Relaxed surfaces of Cu3AsS4 (Pmn21)

Miller indices refer to the conventional cell with roughly a = 7.3 Å, b = 6.3 Å, c = 6.1 Å. A slab's termination, or an adsorbate's site, needn't be the most stable one. Unless it was free, the lattice is the bulk crystal's, which may come from another functional.

A (110) slab (6 As, 18 Cu and 24 S atoms), relaxed in r2SCAN+rVV10:
48
Lattice="6.1076 0 0 0 9.7202 0 0 0 27.7013" pbc="T T F"
S 2.33 9.14 6.991
S 5.354 6.801 7.461
Cu 0.254 8.778 7.643
Cu 3.271 7.359 7.935
S 2.349 2.795 8.196
S 5.314 0.806 8.466
As 3.045 0.752 8.606
Cu 0.269 2.676 8.869
S 2.225 6.142 9.421
As 6.088 6.245 9.468
Cu 3.007 4.079 9.928
S 5.271 4.212 9.947
Cu 0.05 0.051 10.449
S 2.299 0.027 10.625
Cu 3.066 7.605 10.954
S 5.332 7.692 11.004
S 2.257 3.493 11.969
Cu 6.1 3.497 11.959
Cu 3.1 1.392 12.242
S 5.35 1.353 12.185
Cu 0.03 6.976 13.003
S 2.292 6.984 13.041
As 3.047 4.919 13.497
S 5.285 4.947 13.511
S 2.231 0.648 14.191
As 6.101 0.676 14.204
Cu 3.084 8.34 14.698
S 5.346 8.331 14.66
Cu 0.047 4.203 15.459
S 2.296 4.242 15.517
Cu 3.046 2.098 15.743
S 5.31 2.102 15.733
S 2.278 7.623 16.697
Cu 0.012 7.71 16.748
S 5.353 5.568 17.076
Cu 3.104 5.544 17.253
S 2.217 1.383 17.754
Cu 6.061 1.516 17.773
As 3.034 9.07 18.234
S 5.279 9.173 18.281
Cu 3.323 2.919 18.832
As 6.098 4.843 19.096
S 2.26 4.789 19.235
S 5.403 2.8 19.505
Cu 0.217 7.956 19.766
Cu 3.308 6.537 20.058
S 2.301 8.514 20.24
S 5.384 6.175 20.711

A (010) slab (4 As, 12 Cu and 16 S atoms), relaxed in r2SCAN+rVV10:
32
Lattice="6.1076 0 0 0 7.3371 0 0 0 24.824" pbc="T T F"
S 5.401 1.859 7.012
S 5.401 5.478 7.012
Cu 3.332 1.807 7.689
Cu 3.332 5.53 7.689
S 2.221 3.669 7.978
As 6.077 3.669 8.101
Cu 6.029 0 8.195
S 2.202 0 8.265
Cu 3.053 3.669 10.117
S 5.323 3.669 10.228
As 3.046 0 10.353
S 5.289 0 10.356
Cu 0.042 1.85 11.312
Cu 0.042 5.487 11.312
S 2.298 1.857 11.371
S 2.298 5.48 11.371
Cu 3.096 1.818 13.512
S 5.351 1.812 13.453
Cu 3.096 5.519 13.512
S 5.351 5.525 13.453
S 2.236 3.669 14.468
As 6.099 3.669 14.471
S 2.269 0 14.596
Cu 0 0 14.707
Cu 2.975 3.669 16.629
S 5.256 3.669 16.559
As 3.023 0 16.723
S 5.274 0 16.846
Cu 0.279 1.862 17.135
Cu 0.279 5.475 17.135
S 2.348 1.809 17.812
S 2.348 5.528 17.812

A (120) slab (8 As, 24 Cu and 32 S atoms), relaxed in r2SCAN+rVV10:
64
Lattice="6.1076 0 0 0 15.9994 0 0 0 26.8601" pbc="T T F"
S 5.372 4.024 7.054
S 2.313 6.445 7.305
Cu 3.305 4.492 7.639
Cu 0.248 5.857 7.848
S 5.391 0.729 8.527
S 2.235 2.815 8.575
As 6.084 2.81 8.765
S 5.311 7.3 9.14
Cu 3.322 1.023 9.169
As 3.036 7.205 9.248
S 2.332 9.275 9.475
S 5.369 13.408 9.98
Cu 0.246 8.983 10.078
S 2.215 15.589 10.445
Cu 6.047 15.555 10.371
Cu 3.067 3.695 10.539
Cu 3.295 13.665 10.633
S 5.337 3.77 10.674
Cu 0.043 5.924 10.765
S 2.299 5.848 10.92
Cu 3.002 9.998 11.504
S 5.259 10.151 11.559
S 2.191 12.108 11.686
As 6.066 12.257 11.722
S 5.288 0.467 12.317
As 3.044 0.462 12.35
Cu 0.037 2.551 12.412
S 2.3 2.572 12.446
S 5.341 6.702 12.795
Cu 3.089 6.693 12.872
S 2.234 8.777 13.224
Cu 6.072 8.839 13.273
Cu 3.019 13.066 13.588
S 5.287 13.127 13.636
Cu 0.035 15.212 13.989
S 2.287 15.203 14.065
S 5.354 3.333 14.414
Cu 3.091 3.354 14.448
S 2.234 5.438 14.543
As 6.098 5.443 14.51
As 3.012 9.648 15.138
S 5.245 9.797 15.174
S 2.205 11.754 15.301
Cu 6.056 11.907 15.356
S 5.353 0.057 15.94
Cu 3.097 15.981 16.095
S 2.283 2.135 16.186
Cu 0.241 8.24 16.227
Cu 0.013 2.21 16.321
S 5.269 6.316 16.415
Cu 2.993 6.35 16.489
Cu 3.3 12.921 16.782
S 2.315 8.497 16.881
S 5.386 12.63 17.385
As 6.09 14.7 17.612
Cu 0.268 4.882 17.691
S 2.258 14.605 17.72
As 3.03 3.095 18.095
S 5.289 3.09 18.285
S 2.337 5.176 18.333
Cu 3.302 0.048 19.012
Cu 0.251 1.413 19.221
S 5.367 15.46 19.555
S 2.318 1.881 19.806

A (100) slab (8 As, 24 Cu and 32 S atoms), relaxed in r2SCAN+rVV10:
64
Lattice="6.1076 0 0 0 12.7515 0 0 0 28.8237" pbc="T T F"
S 5.359 11.064 6.91
S 2.136 8.645 7.239
Cu 3.434 10.407 7.596
Cu 0.011 9.234 7.776
As 3.057 1.282 8.699
S 5.25 7.445 8.743
S 5.294 1.212 8.835
S 2.302 5.372 8.841
Cu 0.064 11.876 8.808
As 2.964 7.473 8.93
S 2.333 11.85 8.924
Cu 0.2 5.653 9.425
Cu 0.014 8.463 10.625
Cu 0.077 2.077 10.69
S 2.346 2.126 10.726
Cu 3.057 4.29 10.702
Cu 3.119 10.707 10.705
S 5.393 10.65 10.692
S 5.327 4.197 10.8
S 2.292 8.551 10.793
Cu 3.109 1.005 12.542
S 5.367 1.008 12.546
S 5.345 7.422 12.533
As 0.011 5.303 12.601
S 2.261 5.265 12.597
Cu 3.085 7.381 12.573
S 2.287 11.636 12.587
As 0.026 11.654 12.567
Cu 0.07 2.085 14.378
S 2.332 2.132 14.391
S 5.365 4.227 14.418
Cu 3.098 4.272 14.444
Cu 0.044 8.479 14.38
S 2.311 8.525 14.405
S 5.385 10.619 14.432
Cu 3.123 10.667 14.445
S 5.34 1.115 16.236
As 3.065 7.448 16.223
S 5.315 7.487 16.227
As 3.079 1.098 16.256
S 2.292 5.33 16.29
Cu 0.031 5.37 16.251
Cu 0.055 11.746 16.282
S 2.314 11.744 16.278
S 5.346 4.201 18.031
S 2.273 8.554 18.024
Cu 0.065 2.045 18.118
S 2.339 2.101 18.132
Cu 0.003 8.462 18.121
S 5.399 10.625 18.098
Cu 3.131 10.674 18.133
Cu 3.068 4.289 18.199
Cu 3.253 7.099 19.398
S 5.387 0.901 19.9
As 6.018 5.279 19.894
Cu 3.118 0.875 20.016
S 5.355 7.38 19.982
S 2.24 11.539 19.989
S 2.196 5.306 20.081
As 0.003 11.469 20.125
Cu 3.064 3.517 21.047
Cu 0.38 2.344 21.228
S 5.19 4.107 21.585
S 2.305 1.688 21.914
